Relaxed structures: Fm-3m Al(110) on Cmcm KCuO2(110)

6 cells of Al(110) on 2 of KCuO2(110), with [1-10] along [001]; the film is strained by +3.6% and −3.9% in the plane and +0.1% along its normal. The learned potential PET-MAD placed the film on the substrate, for up to three pairs of terminations. DFT then relaxed up to 6 Å on each side of the interface, with the rest of the substrate held and the rest of the film rigid, and the same atoms of each slab alone.

The interface (Al54Cu24K24O48), relaxed in r2SCAN+rVV10:
150
Lattice="5.4063 0 0 0 12.3629 0 0 0 50.4" pbc="T T F"
K 4.056 0.856 7.197
K 4.056 7.038 7.197
O 0.019 5.05 8.087
O 2.691 5.05 8.091
O 0.019 11.231 8.087
O 2.691 11.232 8.091
Cu 1.355 3.853 8.333
Cu 4.058 3.885 8.337
Cu 1.355 10.035 8.333
Cu 4.058 10.067 8.337
O 2.718 2.685 8.625
O 5.395 2.684 8.62
O 2.718 8.867 8.625
O 5.395 8.866 8.62
K 1.352 0.643 9.644
K 1.352 6.824 9.644
K 4.056 2.689 11.21
K 4.056 8.871 11.21
O 0.025 0.595 12.066
O 2.678 0.595 12.066
O 0.025 6.776 12.066
O 2.678 6.776 12.066
Cu 1.352 5.602 12.502
Cu 4.055 5.657 12.482
Cu 1.352 11.783 12.502
Cu 4.055 11.839 12.482
O 2.729 4.483 12.918
O 5.381 4.483 12.918
O 2.729 10.664 12.918
O 5.381 10.664 12.918
K 1.352 2.365 13.703
K 1.352 8.547 13.703
K 4.055 4.209 15.313
K 4.055 10.39 15.313
O 0.025 2.091 16.099
O 2.678 2.091 16.099
O 0.025 8.273 16.099
O 2.678 8.273 16.099
Cu 1.352 0.916 16.535
Cu 4.055 0.972 16.514
Cu 1.352 7.098 16.535
Cu 4.055 7.154 16.514
O 2.729 5.979 16.95
O 5.381 5.979 16.95
O 2.729 12.16 16.95
O 5.381 12.16 16.95
K 1.352 3.862 17.736
K 1.352 10.043 17.736
K 4.055 5.705 19.345
K 4.055 11.886 19.345
O 0.025 3.588 20.131
O 2.678 3.588 20.131
O 0.025 9.769 20.131
O 2.678 9.769 20.131
Cu 4.055 2.468 20.546
Cu 4.055 8.65 20.546
Cu 1.352 2.413 20.567
Cu 1.352 8.594 20.567
O 2.729 1.294 20.982
O 5.381 1.294 20.982
O 2.729 7.475 20.982
O 5.381 7.475 20.982
K 1.352 5.358 21.768
K 1.352 11.539 21.768
K 4.055 1.02 23.378
K 4.055 7.201 23.378
O 0.025 5.084 24.163
O 2.678 5.084 24.163
O 0.025 11.265 24.163
O 2.678 11.265 24.163
Cu 1.352 3.909 24.599
Cu 4.055 3.965 24.579
Cu 1.352 10.091 24.599
Cu 4.055 10.146 24.579
O 2.724 8.978 25.025
O 5.385 8.978 25.025
O 2.73 2.811 25.05
O 5.379 2.811 25.051
K 1.352 0.705 25.72
K 1.352 6.789 25.887
K 4.052 2.872 27.407
K 4.053 8.777 27.374
O 0.01 0.812 28.211
O 2.683 0.811 28.208
O 0.012 6.591 28.289
O 2.692 6.591 28.289
Cu 1.347 11.961 28.487
Cu 4.05 11.995 28.456
O 2.722 10.792 28.665
O 5.378 10.793 28.672
K 1.349 8.764 29.048
Cu 1.352 5.722 29.2
Cu 4.055 5.764 29.209
K 1.348 2.526 29.585
O 2.708 4.783 30.159
O 5.403 4.785 30.16
Al 2.713 4.67 31.92
Al 5.403 4.671 31.922
Al 0 0.389 32.073
Al 2.71 0.39 32.072
Al 2.716 8.654 32.162
Al 5.401 8.654 32.163
Al 1.355 2.58 33.315
Al 4.058 2.578 33.294
Al 1.355 6.574 33.442
Al 4.058 6.575 33.448
Al 1.356 10.736 33.451
Al 4.059 10.74 33.45
Al 0.004 0.477 34.828
Al 2.708 0.477 34.827
Al 0.003 4.542 34.86
Al 2.708 4.542 34.86
Al 0.004 8.67 34.883
Al 2.708 8.671 34.882
Al 1.356 2.496 36.212
Al 4.059 2.497 36.209
Al 1.356 6.613 36.235
Al 4.059 6.614 36.237
Al 1.356 10.761 36.218
Al 4.059 10.759 36.218
Al 0.005 0.445 37.641
Al 2.708 0.445 37.641
Al 0.005 4.566 37.641
Al 2.708 4.566 37.641
Al 0.005 8.687 37.641
Al 2.708 8.687 37.641
Al 1.355 2.505 39.085
Al 4.059 2.505 39.085
Al 1.355 6.625 39.085
Al 4.059 6.625 39.085
Al 1.355 10.746 39.085
Al 4.059 10.746 39.085
Al 0.005 0.445 40.443
Al 2.708 0.445 40.443
Al 0.005 4.566 40.443
Al 2.708 4.566 40.443
Al 0.005 8.687 40.443
Al 2.708 8.687 40.443
Al 1.353 2.506 41.915
Al 4.056 2.506 41.915
Al 1.353 6.626 41.915
Al 4.056 6.626 41.915
Al 1.353 10.747 41.915
Al 4.056 10.747 41.915
Al -0.001 0.443 43.223
Al 2.703 0.443 43.223
Al -0.001 4.564 43.223
Al 2.703 4.564 43.223
Al -0.001 8.684 43.223
Al 2.703 8.684 43.223

The strained slab of Fm-3m Al(110) alone (Al54), relaxed in r2SCAN+rVV10:
54
Lattice="5.4063 0 0 0 12.3629 0 0 0 25.6" pbc="T T F"
Al 0.003 0.427 7.221
Al 2.706 0.427 7.221
Al 0.003 4.548 7.221
Al 2.706 4.548 7.22
Al 0.003 8.669 7.221
Al 2.706 8.669 7.22
Al 1.355 2.488 8.572
Al 4.058 2.488 8.572
Al 1.355 6.609 8.572
Al 4.059 6.609 8.572
Al 1.355 10.73 8.572
Al 4.059 10.73 8.572
Al 0.005 0.428 9.998
Al 2.708 0.428 9.998
Al 0.005 4.549 9.998
Al 2.708 4.548 9.998
Al 0.005 8.67 9.998
Al 2.708 8.67 9.998
Al 1.357 2.489 11.367
Al 4.06 2.489 11.367
Al 1.357 6.609 11.367
Al 4.061 6.609 11.367
Al 1.357 10.731 11.367
Al 4.061 10.731 11.367
Al 0.007 0.429 12.794
Al 2.71 0.429 12.794
Al 0.007 4.55 12.794
Al 2.71 4.55 12.794
Al 0.007 8.67 12.794
Al 2.71 8.67 12.794
Al 1.358 2.488 14.238
Al 4.061 2.488 14.238
Al 1.358 6.609 14.238
Al 4.061 6.609 14.238
Al 1.358 10.73 14.238
Al 4.061 10.73 14.238
Al 0.007 0.429 15.597
Al 2.711 0.429 15.597
Al 0.007 4.55 15.597
Al 2.711 4.55 15.597
Al 0.007 8.671 15.597
Al 2.711 8.671 15.597
Al 1.356 2.489 17.068
Al 4.059 2.489 17.068
Al 1.356 6.61 17.068
Al 4.059 6.61 17.068
Al 1.356 10.731 17.068
Al 4.059 10.731 17.068
Al 0.002 0.426 18.376
Al 2.705 0.426 18.376
Al 0.002 4.547 18.376
Al 2.705 4.547 18.376
Al 0.002 8.668 18.376
Al 2.705 8.668 18.376
